Relaxed structures: Fd-3m ZnGa2O4(111) on Pbam Ca2SnO4(010)

2 cells of ZnGa2O4(111) on 3 of Ca2SnO4(010), with [1-10] along [100]; the film is strained by −2.3% and −3.8% in the plane and +2.1% along its normal. The learned potential PET-MAD placed the film on the substrate, for up to three pairs of terminations. DFT then relaxed up to 6 Å on each side of the interface, with the rest of the substrate held and the rest of the film rigid, and the same atoms of each slab alone.

The interface (24 Ca, 32 Ga, 112 O, 12 Sn and 16 Zn atoms), relaxed in r2SCAN+rVV10:
196
Lattice="0 5.7479 0 -9.8038 0 0 0 0 51.84" pbc="T T F"
O -6.536 1.084 6.661
O -3.268 1.084 6.661
O 0 1.084 6.661
Sn -8.171 5.712 7.272
Sn -4.903 5.712 7.272
Sn -1.635 5.712 7.272
O -6.536 4.421 7.64
O -3.268 4.421 7.64
O 0 4.421 7.64
Ca -6.536 2.467 8.842
Ca -3.268 2.467 8.842
Ca 0 2.467 8.842
O -8.171 0.795 9.097
O -4.904 0.795 9.097
O -1.635 0.795 9.097
O -8.172 3.655 10.109
O -4.904 3.655 10.109
O -1.636 3.655 10.109
Ca -6.537 5.342 10.294
Ca -3.269 5.342 10.294
Ca -0.001 5.342 10.294
O -6.536 1.569 11.54
O -3.268 1.569 11.54
O 0 1.569 11.54
Sn -8.17 2.874 11.982
Sn -4.902 2.874 11.982
Sn -1.634 2.874 11.982
O -6.536 4.179 12.457
O -3.268 4.179 12.457
O 0 4.179 12.457
Ca -6.536 0.403 13.741
Ca -3.268 0.403 13.741
Ca 0 0.403 13.741
O -8.17 2.088 13.853
O -4.902 2.088 13.853
O -1.634 2.088 13.853
O -8.17 4.962 14.952
O -4.902 4.962 14.952
O -1.634 4.962 14.952
Ca -6.536 3.277 15.064
Ca -3.268 3.277 15.064
Ca 0 3.277 15.064
O -6.536 1.305 16.347
O -3.268 1.305 16.347
O 0 1.305 16.347
Sn -8.17 0 16.823
Sn -4.902 0 16.823
Sn -1.634 0 16.823
O -6.536 4.443 17.298
O -3.268 4.443 17.298
O 0 4.443 17.298
Ca -6.536 2.471 18.581
Ca -3.268 2.471 18.581
Ca 0 2.471 18.581
O -8.17 0.786 18.693
O -4.902 0.786 18.693
O -1.634 0.786 18.693
O -4.907 3.647 19.78
O -8.158 3.652 19.773
O -1.639 3.656 19.788
Ca -9.802 5.348 19.879
Ca -6.534 5.328 19.852
Ca -3.271 5.334 19.865
O -6.536 1.588 21.172
O -3.267 1.586 21.186
O 0.001 1.598 21.198
Sn -8.193 2.917 21.669
Sn -4.895 2.882 21.666
Sn -1.611 2.939 21.692
O -9.779 4.244 22.019
O -6.524 4.18 22.1
O -3.3 4.185 22.073
Ca -3.174 0.428 23.241
Ca -6.592 0.455 23.195
Ca -0.028 0.419 23.36
O -4.908 2.138 23.628
O -8.169 2.183 23.581
O -1.627 2.155 23.568
O -1.64 4.981 24.347
O -4.908 5.107 24.401
O -8.119 5.13 24.502
Ca -6.6 3.447 24.683
Ca -3.136 3.448 24.753
Ca -0.046 3.475 25.047
Ga -4.902 0.25 25.919
Zn -8.302 0.3 26.169
O -4.23 1.658 26.876
O -9.06 1.881 26.863
O -1.621 3.19 26.928
O -6.466 0.329 26.955
O -6.575 3.216 27.086
O -9.084 4.558 27.072
O -4.2 4.709 27.097
O -1.748 0.317 27.174
Zn -3.31 3.127 27.719
Ga -0.802 1.729 27.97
Ga -5.873 1.762 28.147
Ga -8.271 3.188 28.059
Ga -0.848 4.641 28.064
Ga -3.297 0.304 28.234
Ga -5.867 4.639 28.203
O -5 0.35 29.191
O -0.099 3.156 29.155
O -0.229 0.339 29.343
O -2.513 1.694 29.319
O -7.367 1.895 29.34
O -5.052 3.182 29.277
O -7.354 4.497 29.38
O -2.47 4.728 29.379
Zn -8.262 0.323 30.067
Zn -3.324 3.208 30.203
Ga -1.666 0.34 30.616
Ga -6.633 3.19 30.631
Zn -0.075 3.201 31.111
Zn -4.979 0.329 31.17
O -3.194 0.331 31.911
O -0.948 1.639 31.902
O -5.848 1.892 31.904
O -8.095 3.205 31.911
O -5.85 4.513 31.902
O -0.946 4.766 31.904
O -8.226 0.33 32.027
O -3.324 3.204 32.027
Ga -0.064 0.329 33.081
Ga -7.418 1.767 33.081
Ga -2.513 1.768 33.081
Ga -4.965 3.203 33.081
Ga -7.415 4.642 33.081
Ga -2.516 4.641 33.081
O -1.704 0.329 34.135
O -6.606 3.203 34.135
O -6.738 0.33 34.252
O -8.985 1.641 34.258
O -4.08 1.893 34.259
O -1.836 3.203 34.252
O -4.083 4.515 34.258
O -8.981 4.767 34.259
Zn -4.955 0.33 34.98
Zn -0.053 3.204 34.98
Ga -8.234 0.329 35.534
Ga -3.333 3.203 35.534
Zn -1.708 0.329 36.088
Zn -6.61 3.203 36.088
O -9.729 0.331 36.818
O -7.484 1.639 36.809
O -2.58 1.892 36.811
O -4.828 3.205 36.818
O -2.582 4.513 36.809
O -7.482 4.766 36.811
O -4.958 0.33 36.934
O -0.056 3.204 36.934
Ga -6.599 0.329 37.988
Ga -9.049 1.768 37.988
Ga -4.15 1.767 37.988
Ga -1.698 3.203 37.988
Ga -9.052 4.641 37.988
Ga -4.147 4.642 37.988
O -8.24 0.329 39.042
O -3.338 3.203 39.042
O -3.47 0.33 39.159
O -5.717 1.641 39.166
O -0.811 1.893 39.166
O -8.372 3.203 39.159
O -0.816 4.515 39.166
O -5.713 4.767 39.166
Zn -1.683 0.33 39.949
Zn -6.594 3.204 39.914
Ga -4.934 0.33 40.443
Ga -0.083 3.205 40.461
Zn -8.272 0.331 40.962
Zn -3.286 3.206 40.992
O -6.489 0.331 41.721
O -4.206 1.654 41.686
O -9.074 1.891 41.688
O -1.533 3.203 41.728
O -9.075 4.518 41.686
O -4.206 4.755 41.688
O -1.683 0.33 41.864
O -6.568 3.206 41.945
Ga -8.285 3.205 42.838
Ga -5.708 1.724 42.862
Ga -5.71 4.686 42.863
Ga -3.284 0.329 43.015
Ga -0.881 1.765 43
Ga -0.882 4.643 42.999
O -4.992 0.331 43.904
O -9.794 3.206 43.915
O -0.17 0.329 43.995
O -2.444 1.635 44.05
O -2.445 4.77 44.05
O -7.291 1.884 44.186
O -5.038 3.204 44.164
O -7.29 4.524 44.19
Zn -8.268 0.33 44.407
Zn -3.167 3.202 44.477
Ga -6.543 3.203 45.184

The strained slab of Fd-3m ZnGa2O4(111) alone (32 Ga, 64 O and 16 Zn atoms), relaxed in r2SCAN+rVV10:
112
Lattice="0 5.7479 0 -9.8038 0 0 0 0 33.6" pbc="T T F"
Ga -5.013 0.329 7.157
Zn -8.391 0.329 7.871
Zn -3.282 3.203 7.91
O -4.26 1.652 8.136
O -4.26 4.753 8.137
O -6.524 0.329 8.16
O -9.117 1.895 8.296
O -1.578 3.203 8.345
O -9.118 4.51 8.296
O -1.757 0.329 8.416
O -6.576 3.203 8.425
Ga -0.883 1.77 9.36
Ga -8.272 3.203 9.352
Ga -0.883 4.636 9.36
Ga -3.272 0.329 9.498
Ga -5.847 1.814 9.472
Ga -5.847 4.592 9.472
O -4.991 0.329 10.382
O -0.074 3.203 10.481
O -0.223 0.329 10.609
O -2.482 1.643 10.645
O -7.354 1.88 10.645
O -5.071 3.203 10.611
O -7.355 4.526 10.644
O -2.483 4.763 10.645
Zn -8.273 0.329 11.355
Zn -3.291 3.203 11.381
Ga -1.676 0.329 11.889
Ga -6.625 3.203 11.904
Zn -4.969 0.33 12.436
Zn -0.076 3.204 12.407
O -3.19 0.332 13.177
O -0.945 1.64 13.168
O -5.844 1.893 13.17
O -8.092 3.206 13.177
O -5.846 4.514 13.168
O -0.942 4.767 13.17
O -8.222 0.332 13.293
O -3.32 3.205 13.293
Ga -0.06 0.33 14.347
Ga -7.414 1.768 14.347
Ga -2.509 1.769 14.347
Ga -4.962 3.204 14.347
Ga -7.411 4.643 14.347
Ga -2.512 4.642 14.347
O -1.701 0.33 15.401
O -6.603 3.204 15.401
O -6.734 0.331 15.518
O -8.981 1.642 15.525
O -4.076 1.894 15.525
O -1.832 3.205 15.518
O -4.08 4.516 15.525
O -8.977 4.768 15.525
Zn -4.951 0.331 16.247
Zn -0.049 3.205 16.247
Ga -8.23 0.331 16.801
Ga -3.329 3.205 16.801
Zn -1.704 0.331 17.355
Zn -6.606 3.204 17.355
O -9.726 0.332 18.084
O -7.48 1.64 18.075
O -2.576 1.893 18.077
O -4.824 3.206 18.084
O -2.579 4.514 18.075
O -7.478 4.767 18.077
O -4.954 0.332 18.2
O -0.052 3.205 18.2
Ga -6.596 0.33 19.254
Ga -9.045 1.769 19.255
Ga -4.146 1.768 19.255
Ga -1.694 3.204 19.254
Ga -9.048 4.642 19.255
Ga -4.143 4.643 19.255
O -8.236 0.33 20.308
O -3.334 3.204 20.308
O -3.466 0.331 20.425
O -5.713 1.642 20.432
O -0.808 1.894 20.433
O -8.368 3.205 20.425
O -0.812 4.516 20.432
O -5.71 4.768 20.433
Zn -1.679 0.332 21.215
Zn -6.59 3.206 21.18
Ga -4.93 0.332 21.709
Ga -0.079 3.206 21.727
Zn -8.268 0.332 22.229
Zn -3.282 3.207 22.258
O -6.485 0.332 22.987
O -4.202 1.655 22.952
O -9.07 1.892 22.954
O -1.529 3.204 22.995
O -9.071 4.519 22.953
O -4.202 4.756 22.954
O -1.679 0.331 23.13
O -6.564 3.207 23.211
Ga -5.704 1.726 24.128
Ga -8.281 3.206 24.104
Ga -5.706 4.688 24.13
Ga -3.28 0.33 24.281
Ga -0.877 1.766 24.266
Ga -0.879 4.644 24.265
O -4.988 0.333 25.171
O -9.79 3.207 25.181
O -0.166 0.33 25.261
O -2.44 1.636 25.316
O -2.442 4.771 25.316
O -5.035 3.205 25.43
O -7.287 1.886 25.452
O -7.286 4.525 25.456
Zn -8.264 0.331 25.673
Zn -3.163 3.203 25.743
Ga -6.54 3.204 26.45

The interface (24 Ca, 32 Ga, 112 O, 12 Sn and 16 Zn atoms), relaxed in r2SCAN+rVV10:
196
Lattice="0 5.7479 0 -9.8038 0 0 0 0 51.84" pbc="T T F"
O -8.172 3.879 6.696
O -4.905 3.879 6.696
O -1.637 3.879 6.696
Ca -6.538 5.237 6.933
Ca -3.27 5.237 6.933
Ca -0.002 5.237 6.933
O -6.536 1.515 8.002
O -3.268 1.515 8.002
O 0 1.515 8.002
Sn -8.17 2.851 8.432
Sn -4.902 2.851 8.432
Sn -1.634 2.851 8.432
O -6.537 4.139 9.012
O -3.268 4.139 9.012
O -0.001 4.139 9.012
Ca -9.803 0.41 10.253
Ca -6.535 0.41 10.253
Ca -3.267 0.41 10.253
O -8.17 2.075 10.314
O -4.902 2.075 10.314
O -1.634 2.075 10.314
O -8.171 4.96 11.431
O -4.903 4.96 11.431
O -1.635 4.96 11.431
Ca -6.536 3.277 11.527
Ca -3.268 3.277 11.527
Ca 0 3.277 11.527
O -6.536 1.305 12.81
O -3.268 1.305 12.81
O 0 1.305 12.81
Sn -8.17 0 13.286
Sn -4.902 0 13.286
Sn -1.634 0 13.286
O -6.536 4.443 13.761
O -3.268 4.443 13.761
O 0 4.443 13.761
Ca -6.536 2.471 15.044
Ca -3.268 2.471 15.044
Ca 0 2.471 15.044
O -8.17 0.786 15.156
O -4.902 0.786 15.156
O -1.634 0.786 15.156
O -8.17 3.66 16.255
O -4.902 3.66 16.255
O -1.634 3.66 16.255
Ca -6.536 5.345 16.367
Ca -3.268 5.345 16.367
Ca 0 5.345 16.367
O -6.536 1.569 17.651
O -3.268 1.569 17.651
O 0 1.569 17.651
Sn -8.17 2.874 18.126
Sn -4.902 2.874 18.126
Sn -1.634 2.874 18.126
O -6.536 4.179 18.601
O -3.268 4.179 18.601
O 0 4.179 18.601
Ca -9.794 0.392 19.868
Ca -6.544 0.416 19.896
Ca -3.265 0.404 19.895
O -8.189 2.091 19.988
O -4.904 2.087 19.974
O -1.608 2.081 19.987
Ca -3.27 3.263 21.101
O -8.19 4.941 21.114
O -4.859 4.934 21.139
Ca -6.532 3.3 21.21
O -1.657 4.923 21.162
Ca -9.798 3.274 21.31
O -6.561 1.27 22.229
O -3.242 1.271 22.227
O -9.763 1.354 22.569
Sn -1.603 0.141 22.932
Sn -4.949 0.222 22.892
Sn -8.137 0.022 22.964
O -6.46 4.532 23.485
O -0.038 4.583 23.505
O -3.44 4.816 23.903
O -4.772 1.376 24.613
O -7.771 0.994 24.675
O -1.936 1.11 24.679
Ca -6.567 2.902 25.121
Ca -3.23 2.965 25.064
Ca -9.719 1.773 25.253
Ga -3.442 0.261 25.548
Zn -6.772 0.239 26.187
O -2.691 4.684 26.803
O -4.934 0.177 26.913
O -7.472 4.395 26.914
O -2.734 1.609 27.013
O -5.021 3.104 27.017
O -0.128 0.319 27.106
O -7.471 1.772 27.128
O -0.055 3.104 27.055
Zn -1.808 3.182 27.657
Ga -9.046 4.59 27.955
Ga -1.766 0.279 28.091
Ga -4.333 1.628 28.1
Ga -4.293 4.558 28.082
Ga -9.041 1.699 28.19
Ga -6.689 3.144 28.151
O -3.421 0.215 29.139
O -3.472 3.124 29.219
O -8.317 3.182 29.213
O -0.937 4.657 29.24
O -8.452 0.217 29.333
O -0.91 1.565 29.339
O -5.764 4.417 29.34
O -5.76 1.812 29.363
Zn -6.669 0.235 30.046
Zn -1.733 3.124 30.15
Ga -0.119 0.21 30.58
Ga -5.012 3.113 30.6
Zn -3.392 0.231 31.107
Zn -8.289 3.107 31.143
O -1.606 0.233 31.881
O -9.164 1.541 31.872
O -4.26 1.794 31.873
O -6.508 3.107 31.881
O -4.262 4.415 31.872
O -9.162 4.668 31.873
O -6.638 0.232 31.997
O -1.736 3.106 31.997
Ga -8.279 0.231 33.05
Ga -5.83 1.669 33.051
Ga -0.925 1.67 33.051
Ga -3.377 3.105 33.05
Ga -5.827 4.544 33.051
Ga -0.928 4.543 33.051
O -0.117 0.231 34.105
O -5.018 3.105 34.105
O -5.15 0.232 34.221
O -7.397 1.543 34.228
O -2.491 1.795 34.229
O -0.248 3.106 34.221
O -2.495 4.417 34.228
O -7.393 4.669 34.229
Zn -3.367 0.232 34.95
Zn -8.269 3.106 34.95
Ga -6.646 0.232 35.504
Ga -1.744 3.106 35.504
Zn -0.12 0.231 36.058
Zn -5.022 3.105 36.058
O -8.142 0.233 36.788
O -5.896 1.541 36.779
O -0.992 1.794 36.781
O -3.24 3.107 36.788
O -0.994 4.415 36.779
O -5.894 4.668 36.781
O -3.37 0.232 36.904
O -8.272 3.106 36.904
Ga -5.011 0.231 37.958
Ga -7.461 1.67 37.958
Ga -2.562 1.669 37.958
Ga -0.109 3.105 37.958
Ga -7.464 4.543 37.958
Ga -2.559 4.544 37.958
O -6.652 0.231 39.012
O -1.75 3.105 39.012
O -1.882 0.232 39.129
O -4.129 1.543 39.136
O -9.027 1.795 39.136
O -6.784 3.106 39.129
O -9.031 4.417 39.136
O -4.125 4.669 39.136
Zn -0.094 0.232 39.919
Zn -5.006 3.107 39.884
Ga -3.345 0.233 40.412
Ga -8.299 3.107 40.431
Zn -6.684 0.233 40.932
Zn -1.698 3.108 40.962
O -4.901 0.233 41.69
O -2.618 1.556 41.656
O -7.486 1.793 41.657
O -9.749 3.105 41.698
O -7.487 4.42 41.656
O -2.618 4.657 41.658
O -0.095 0.232 41.834
O -4.98 3.108 41.915
Ga -4.12 1.627 42.831
Ga -6.697 3.107 42.808
Ga -4.122 4.588 42.833
Ga -1.696 0.231 42.985
Ga -9.097 1.667 42.969
Ga -9.098 4.545 42.969
O -3.404 0.233 43.874
O -8.206 3.108 43.885
O -8.385 0.231 43.965
O -0.856 1.537 44.02
O -0.857 4.672 44.02
O -3.45 3.106 44.134
O -5.703 1.786 44.156
O -5.702 4.426 44.16
Zn -6.68 0.232 44.377
Zn -1.579 3.104 44.446
Ga -4.955 3.105 45.154

The interface (24 Ca, 32 Ga, 112 O, 12 Sn and 16 Zn atoms), relaxed in r2SCAN+rVV10:
196
Lattice="0 5.7479 0 -9.8038 0 0 0 0 51.2" pbc="T T F"
O -8.17 0.706 6.636
O -4.902 0.706 6.636
O -1.634 0.706 6.636
Ca -6.535 2.175 6.638
Ca -3.267 2.175 6.638
Ca 0.001 2.175 6.638
O -8.17 3.589 7.615
O -4.902 3.589 7.615
O -1.634 3.589 7.615
Ca -6.535 5.294 7.764
Ca -3.267 5.294 7.764
Ca 0 5.294 7.764
O -6.537 1.556 9.084
O -3.269 1.556 9.084
O -0.001 1.556 9.084
Sn -8.17 2.86 9.52
Sn -4.902 2.86 9.52
Sn -1.634 2.86 9.52
O -6.536 4.165 9.994
O -3.268 4.165 9.994
O 0 4.165 9.994
Ca -6.536 0.403 11.277
Ca -3.268 0.403 11.277
Ca 0 0.403 11.277
O -8.17 2.088 11.389
O -4.902 2.088 11.389
O -1.634 2.088 11.389
O -8.17 4.962 12.488
O -4.902 4.962 12.488
O -1.634 4.962 12.488
Ca -6.536 3.277 12.6
Ca -3.268 3.277 12.6
Ca 0 3.277 12.6
O -6.536 1.305 13.883
O -3.268 1.305 13.883
O 0 1.305 13.883
Sn -8.17 0 14.358
Sn -4.902 0 14.358
Sn -1.634 0 14.358
O -6.536 4.443 14.834
O -3.268 4.443 14.834
O 0 4.443 14.834
Ca -6.536 2.471 16.117
Ca -3.268 2.471 16.117
Ca 0 2.471 16.117
O -8.17 0.786 16.229
O -4.902 0.786 16.229
O -1.634 0.786 16.229
O -8.17 3.66 17.328
O -4.902 3.66 17.328
O -1.634 3.66 17.328
Ca -6.536 5.345 17.44
Ca -3.268 5.345 17.44
Ca 0 5.345 17.44
O -6.536 1.569 18.723
O -3.268 1.569 18.723
O 0 1.569 18.723
Sn -8.17 2.874 19.198
Sn -4.902 2.874 19.198
Sn -1.634 2.874 19.198
O -6.522 4.177 19.665
O -3.272 4.18 19.682
O -0.01 4.178 19.666
Ca -6.543 0.408 20.948
Ca -3.273 0.425 20.921
Ca -9.794 0.389 21.008
O -8.16 2.098 21.064
O -4.895 2.11 21.073
O -1.656 2.102 21.076
O -8.13 5.029 22.129
Ca -6.546 3.315 22.217
Ca -3.276 3.363 22.15
O -1.692 5.038 22.189
O -4.891 5.083 22.183
Ca -9.78 3.235 22.305
O -0.002 1.201 23.55
O -6.551 1.301 23.758
O -3.418 1.392 23.935
Sn -1.438 5.617 24.131
Sn -8.185 5.696 24.135
Sn -5.006 5.691 24.146
O -9.697 4.321 24.231
O -6.563 4.34 24.248
O -3.311 4.362 24.263
Ga -3.595 2.765 25.292
Zn -7.075 2.755 25.461
O -8.015 1.091 26.067
O -0.667 5.686 26.24
O -5.285 2.73 26.266
O -7.972 4.168 26.437
O -5.391 5.635 26.371
O -3.116 1.443 26.573
O -0.727 2.741 26.568
O -3.116 3.995 26.695
Zn -2.305 5.602 27.109
Ga -9.545 1.342 27.299
Ga -9.578 4.142 27.357
Ga -7.185 5.578 27.367
Ga -4.776 1.326 27.562
Ga -4.785 4.128 27.588
Ga -2.24 2.709 27.781
O -8.852 5.65 28.429
O -6.345 1.141 28.636
O -8.936 2.705 28.678
O -4.005 2.704 28.701
O -6.308 4.32 28.707
O -4.037 5.61 28.722
O -1.386 1.36 28.801
O -1.351 4.091 28.796
Zn -7.178 2.729 29.431
Zn -2.275 5.591 29.581
Ga -0.558 2.717 29.999
Ga -5.558 5.61 30
Zn -8.815 5.608 30.442
Zn -3.901 2.731 30.617
O -4.773 1.166 31.284
O -9.673 1.42 31.286
O -2.116 2.732 31.293
O -9.675 4.04 31.284
O -4.771 4.294 31.286
O -7.018 5.606 31.293
O -7.149 2.732 31.409
O -2.247 5.606 31.409
Ga -6.337 1.295 32.463
Ga -1.439 1.294 32.463
Ga -8.79 2.73 32.463
Ga -6.341 4.168 32.463
Ga -1.435 4.169 32.463
Ga -3.888 5.604 32.463
O -0.627 2.731 33.517
O -5.529 5.605 33.517
O -3.006 1.168 33.641
O -7.904 1.42 33.641
O -5.661 2.731 33.634
O -7.908 4.042 33.641
O -3.002 4.294 33.641
O -0.759 5.605 33.634
Zn -3.877 2.732 34.363
Zn -8.779 5.606 34.363
Ga -7.157 2.731 34.917
Ga -2.255 5.605 34.917
Zn -0.631 2.731 35.471
Zn -5.533 5.605 35.471
O -1.505 1.166 36.191
O -6.405 1.42 36.193
O -8.652 2.732 36.2
O -6.407 4.04 36.191
O -1.503 4.294 36.193
O -3.75 5.606 36.2
O -3.881 2.732 36.316
O -8.783 5.606 36.316
Ga -7.975 1.294 37.371
Ga -3.069 1.295 37.37
Ga -5.522 2.73 37.37
Ga -7.971 4.169 37.37
Ga -3.073 4.168 37.371
Ga -0.62 5.604 37.37
O -7.163 2.731 38.424
O -2.261 5.605 38.424
O -9.542 1.168 38.548
O -4.636 1.42 38.549
O -2.393 2.731 38.541
O -4.64 4.042 38.548
O -9.538 4.294 38.549
O -7.294 5.605 38.541
Zn -0.605 2.732 39.332
Zn -5.517 5.606 39.296
Ga -3.856 2.732 39.825
Ga -8.809 5.606 39.844
Zn -7.194 2.732 40.345
Zn -2.208 5.607 40.374
O -7.997 1.171 41.069
O -3.128 1.409 41.07
O -5.412 2.732 41.103
O -3.128 4.055 41.068
O -7.997 4.292 41.07
O -0.456 5.604 41.111
O -0.606 2.732 41.246
O -5.491 5.607 41.328
Ga -4.632 1.34 42.246
Ga -4.631 4.126 42.244
Ga -7.208 5.606 42.22
Ga -9.609 1.297 42.382
Ga -2.207 2.731 42.397
Ga -9.607 4.167 42.382
O -3.914 2.733 43.287
O -8.717 5.608 43.297
O -1.368 1.424 43.432
O -8.896 2.73 43.377
O -1.367 4.036 43.432
O -3.961 5.605 43.546
O -6.213 1.178 43.572
O -6.214 4.286 43.568
Zn -7.191 2.732 43.789
Zn -2.09 5.603 43.859
Ga -5.466 5.605 44.566
